Relaxed point defects in ZnCd3O4 (Pmn21)

Each is one defect in a periodic cell, named by the atoms that it adds and removes. Nearby atoms may have rearranged, and its site needn't be the most stable one. Unless it was free, the lattice is the bulk crystal's, which may come from another functional.

F in place of one O atom (Cd72FO95Zn24, charge +1), relaxed in r2SCAN+rVV10:
192
Lattice="0 0 9.5274 9.8717 0 0 0 25.7411 0" pbc="T T T"
O 1.659 0.547 1.082
O 4.935 0.54 1.093
O 8.211 0.547 1.083
O 3.276 23.388 1.052
O 6.592 23.388 1.051
O 3.306 3.672 1.268
O 6.561 3.671 1.269
O 9.869 3.69 1.265
Cd 4.935 5.449 1.319
Cd 1.647 5.453 1.327
Cd 8.222 5.453 1.327
O 3.291 7.068 1.324
O 6.578 7.068 1.324
O 9.87 7.071 1.321
Cd 1.645 8.744 1.326
Cd 4.935 8.745 1.326
Cd 8.225 8.744 1.326
O 3.289 10.384 1.328
O 6.58 10.384 1.328
O 9.871 10.386 1.328
Cd 1.645 12.04 1.327
Cd 4.935 12.038 1.327
Cd 8.225 12.04 1.327
O 3.289 13.687 1.329
O 6.581 13.687 1.329
O 9.871 13.691 1.327
Cd 1.644 15.333 1.329
Cd 4.935 15.329 1.329
Cd 8.226 15.333 1.329
O 3.289 16.982 1.333
O 6.581 16.982 1.333
O 9.871 16.995 1.327
Cd 1.644 18.627 1.325
Cd 4.935 18.617 1.321
Cd 8.225 18.627 1.325
O 3.305 20.25 1.293
O 6.564 20.25 1.293
O 9.87 20.298 1.313
Cd 1.683 21.902 1.346
Cd 8.186 21.902 1.346
Zn 1.646 2.461 1.414
Zn 8.222 2.461 1.417
Cd 4.934 21.952 1.363
Zn 3.295 25.248 1.446
Zn 6.575 25.248 1.445
Zn -0.001 25.374 1.366
Zn 4.935 2.43 1.502
O 9.871 23.455 1.481
O 1.64 2.375 3.398
O 8.228 2.374 3.401
O 6.584 25.15 3.445
O 3.284 25.151 3.446
O 4.934 2.312 3.489
F 9.87 25.404 3.481
O 1.702 22.004 3.643
O 8.166 22.004 3.642
Zn 9.87 23.232 3.576
Cd 3.294 3.8 3.731
Cd 6.574 3.8 3.732
Cd 9.87 3.804 3.736
O 1.644 5.473 3.703
O 4.935 5.464 3.709
O 8.224 5.473 3.703
Cd 3.29 7.108 3.707
Cd 6.579 7.108 3.707
Cd 9.87 7.109 3.707
O 1.643 8.751 3.709
O 4.934 8.75 3.708
O 8.225 8.751 3.709
Cd 3.289 10.401 3.71
Cd 6.58 10.401 3.71
Cd 9.87 10.401 3.71
O 1.643 12.048 3.711
O 4.935 12.049 3.71
O 8.226 12.048 3.711
Cd -0.001 13.693 3.711
Cd 3.289 13.695 3.711
Cd 6.581 13.695 3.711
O 1.642 15.35 3.712
O 8.228 15.35 3.712
O 4.935 15.354 3.713
Cd 3.288 16.988 3.712
Cd 6.581 16.988 3.712
Cd 9.871 16.986 3.712
O 1.641 18.661 3.705
O 4.935 18.676 3.717
O 8.228 18.661 3.705
Cd -0.001 20.274 3.717
Cd 3.293 20.276 3.719
Cd 6.576 20.276 3.719
O 4.934 22.074 3.668
Zn 4.935 0.432 3.828
Zn 1.84 0.592 3.899
Zn 8.029 0.589 3.899
Zn 3.286 23.275 3.899
Zn 6.583 23.274 3.899
O 9.87 23.47 5.508
O 4.935 0.52 5.817
O 1.631 0.542 5.852
O 8.238 0.542 5.852
O 3.28 23.396 5.886
O 6.589 23.396 5.887
O 3.276 3.646 6.036
O 6.591 3.646 6.036
O 9.87 3.648 6.044
Cd 1.649 5.446 6.086
Cd 4.934 5.443 6.09
Cd 8.22 5.446 6.086
O 3.291 7.069 6.085
O 6.578 7.069 6.085
O 9.87 7.063 6.09
Cd 1.644 8.743 6.09
Cd 4.934 8.745 6.09
Cd 8.225 8.743 6.09
O 3.289 10.386 6.091
O 6.58 10.386 6.091
O 9.871 10.386 6.093
Cd 1.645 12.042 6.091
Cd 4.935 12.042 6.091
Cd 8.225 12.042 6.092
O -0.001 13.696 6.095
O 3.289 13.693 6.092
O 6.58 13.693 6.092
Cd 1.644 15.341 6.093
Cd 4.935 15.339 6.094
Cd 8.225 15.341 6.093
O 3.287 16.994 6.089
O 6.582 16.995 6.089
O 9.87 17.007 6.095
Cd 1.645 18.645 6.091
Cd 4.935 18.64 6.095
Cd 8.224 18.645 6.091
O -0.001 20.307 6.088
O 3.27 20.288 6.111
O 6.6 20.288 6.111
Cd 4.934 21.934 6.119
Cd 1.59 22.008 6.11
Cd 8.279 22.008 6.111
Zn 4.935 2.416 6.22
Zn 0 25.223 6.228
Zn 3.298 25.268 6.249
Zn 6.573 25.268 6.25
Zn 1.636 2.437 6.289
Zn 8.233 2.436 6.288
O 4.934 2.33 8.2
O 3.294 25.197 8.233
O 6.575 25.196 8.233
O 1.632 2.332 8.272
O 8.236 2.332 8.272
O 9.87 25.131 8.257
O 1.582 22.128 8.447
O 4.933 22.059 8.42
O 8.286 22.128 8.447
Cd 3.299 3.788 8.493
Cd 6.569 3.788 8.494
Cd 9.869 3.818 8.497
O 1.651 5.466 8.459
O 4.935 5.47 8.45
O 8.217 5.466 8.459
Cd 3.29 7.107 8.468
Cd 6.579 7.107 8.468
Cd 9.87 7.106 8.469
O 1.644 8.749 8.472
O 8.225 8.749 8.472
O 4.934 8.751 8.473
Cd 3.288 10.401 8.472
Cd 6.581 10.401 8.472
Cd 9.87 10.401 8.473
O 1.644 12.049 8.473
O 4.935 12.047 8.474
O 8.226 12.049 8.473
Cd 3.289 13.695 8.473
Cd 6.581 13.695 8.473
Cd 9.871 13.697 8.473
O 4.935 15.35 8.475
O 1.644 15.357 8.475
O 8.226 15.357 8.474
Cd 3.288 16.99 8.472
Cd 6.581 16.99 8.472
Cd 9.871 16.995 8.472
O 1.642 18.677 8.474
O 4.935 18.65 8.462
O 8.228 18.677 8.474
Cd 3.295 20.285 8.464
Cd 6.575 20.286 8.464
Cd 9.87 20.287 8.46
Zn 1.655 0.46 8.597
Zn 4.935 0.479 8.625
Zn 8.214 0.459 8.597
Zn 3.298 23.296 8.598
Zn 6.571 23.296 8.597
Zn -0.001 23.3 8.837
